Relaxed structures from a DFT study of COH adsorbed on Mo(111)

They can include metastable forms and reference structures, such as a clean host or a free molecule. Learned potentials proposed many of the starting structures, and made any amorphous part.

A slab (CHMo84O), relaxed in rev-vdW-DF2 with the first 42 atoms held:
87
Lattice="11.7814 0 0 -5.8907 10.203 0 0 0 25" pbc="T T F"
Mo 9.257 0.486 6
Mo 1.683 1.943 6
Mo 5.891 3.401 6
Mo -1.683 4.859 6
Mo 2.525 6.316 6
Mo 6.732 7.774 6
Mo -0.841 9.231 6
Mo 6.732 0.972 6.909
Mo -0.841 2.429 6.909
Mo 3.366 3.887 6.909
Mo 7.574 5.344 6.909
Mo 0 6.802 6.909
Mo 4.208 8.26 6.909
Mo -3.366 9.717 6.909
Mo 0 0 7.818
Mo 4.208 1.458 7.818
Mo 8.415 2.915 7.818
Mo 0.842 4.373 7.818
Mo 5.049 5.83 7.818
Mo -2.525 7.288 7.818
Mo 1.683 8.745 7.818
Mo 9.257 0.486 8.727
Mo 1.683 1.943 8.727
Mo 5.891 3.401 8.727
Mo -1.683 4.859 8.727
Mo 2.525 6.316 8.727
Mo 6.732 7.774 8.727
Mo -0.841 9.231 8.727
Mo 6.732 0.972 9.636
Mo -0.841 2.429 9.636
Mo 3.366 3.887 9.636
Mo 7.574 5.344 9.636
Mo 0 6.802 9.636
Mo 4.208 8.26 9.636
Mo -3.366 9.717 9.636
Mo 0 0 10.545
Mo 4.208 1.458 10.545
Mo 8.415 2.915 10.545
Mo 0.842 4.373 10.545
Mo 5.049 5.83 10.545
Mo -2.525 7.288 10.545
Mo 1.683 8.745 10.545
Mo 9.251 0.495 11.469
Mo 1.676 1.946 11.461
Mo 5.893 3.4 11.466
Mo -1.69 4.855 11.464
Mo 2.536 6.315 11.464
Mo 6.73 7.771 11.466
Mo -0.835 9.235 11.455
Mo 6.731 0.973 12.408
Mo -0.85 2.423 12.405
Mo 3.369 3.88 12.399
Mo 7.57 5.345 12.393
Mo 0.005 6.795 12.391
Mo 4.205 8.251 12.402
Mo -3.375 9.71 12.387
Mo 11.758 0.002 13.288
Mo 4.188 1.446 13.284
Mo 8.387 2.933 13.318
Mo 0.843 4.371 13.283
Mo 5.066 5.815 13.3
Mo -2.503 7.31 13.269
Mo 1.69 8.744 13.284
Mo 9.247 0.497 14.3
Mo 1.644 1.936 14.278
Mo -1.655 4.833 14.275
Mo 2.548 6.309 14.296
Mo 6.691 7.782 14.285
Mo -0.837 9.23 14.263
Mo 5.85 3.389 14.382
Mo 6.711 0.913 15.03
Mo -0.855 2.418 15.045
Mo 3.307 3.861 15.034
Mo 7.7 5.512 15.038
Mo 0.01 6.791 15.004
Mo 4.191 8.245 15.037
Mo -3.387 9.71 15
Mo 4.15 1.4 15.735
Mo 1.686 8.729 15.749
Mo 5.87 10.201 15.746
Mo 8.334 2.939 15.76
Mo 0.844 4.377 15.752
Mo 5 5.766 15.821
Mo -2.463 7.342 15.757
C 6.551 4.198 16.202
H 5.226 3.636 17.545
O 5.891 4.366 17.464

A slab (CHMo84O), relaxed in rev-vdW-DF2 with the first 42 atoms held:
87
Lattice="11.7814 0 0 -5.8907 10.203 0 0 0 25" pbc="T T F"
Mo 9.257 0.486 6
Mo 1.683 1.943 6
Mo 5.891 3.401 6
Mo -1.683 4.859 6
Mo 2.525 6.316 6
Mo 6.732 7.774 6
Mo -0.841 9.231 6
Mo 6.732 0.972 6.909
Mo -0.841 2.429 6.909
Mo 3.366 3.887 6.909
Mo 7.574 5.344 6.909
Mo 0 6.802 6.909
Mo 4.208 8.26 6.909
Mo -3.366 9.717 6.909
Mo 0 0 7.818
Mo 4.208 1.458 7.818
Mo 8.415 2.915 7.818
Mo 0.842 4.373 7.818
Mo 5.049 5.83 7.818
Mo -2.525 7.288 7.818
Mo 1.683 8.745 7.818
Mo 9.257 0.486 8.727
Mo 1.683 1.943 8.727
Mo 5.891 3.401 8.727
Mo -1.683 4.859 8.727
Mo 2.525 6.316 8.727
Mo 6.732 7.774 8.727
Mo -0.841 9.231 8.727
Mo 6.732 0.972 9.636
Mo -0.841 2.429 9.636
Mo 3.366 3.887 9.636
Mo 7.574 5.344 9.636
Mo 0 6.802 9.636
Mo 4.208 8.26 9.636
Mo -3.366 9.717 9.636
Mo 0 0 10.545
Mo 4.208 1.458 10.545
Mo 8.415 2.915 10.545
Mo 0.842 4.373 10.545
Mo 5.049 5.83 10.545
Mo -2.525 7.288 10.545
Mo 1.683 8.745 10.545
Mo 9.249 0.482 11.464
Mo 1.694 1.942 11.464
Mo 5.889 3.398 11.467
Mo -1.677 4.863 11.455
Mo 2.52 6.325 11.467
Mo 6.726 7.775 11.462
Mo -0.839 9.231 11.464
Mo 6.726 0.971 12.39
Mo -0.838 2.423 12.391
Mo 3.364 3.879 12.4
Mo 7.566 5.338 12.39
Mo -0.001 6.803 12.407
Mo 4.2 8.253 12.405
Mo -3.363 9.709 12.404
Mo 4.224 1.444 13.298
Mo 8.434 2.938 13.272
Mo 0.849 4.371 13.284
Mo 5.028 5.83 13.29
Mo -2.542 7.277 13.285
Mo 1.655 8.763 13.315
Mo 5.889 10.201 13.281
Mo 9.282 0.46 14.277
Mo 1.703 1.938 14.293
Mo 5.847 3.405 14.29
Mo -1.68 4.861 14.265
Mo 2.52 6.327 14.301
Mo 6.697 7.765 14.279
Mo -0.887 9.209 14.39
Mo 6.855 1.136 15.036
Mo -0.834 2.42 15.004
Mo 3.35 3.87 15.039
Mo 7.558 5.342 15.005
Mo -0.016 6.74 15.027
Mo 4.195 8.248 15.044
Mo -3.434 9.698 15.027
Mo -0.003 0.006 15.749
Mo 0.847 4.356 15.748
Mo 5.032 5.827 15.747
Mo -2.57 7.242 15.74
Mo 4.146 1.395 15.818
Mo 8.476 2.968 15.757
Mo 1.594 8.773 15.753
C -0.194 10.018 16.203
O -0.887 10.189 17.468
H 5.615 0.455 18.077
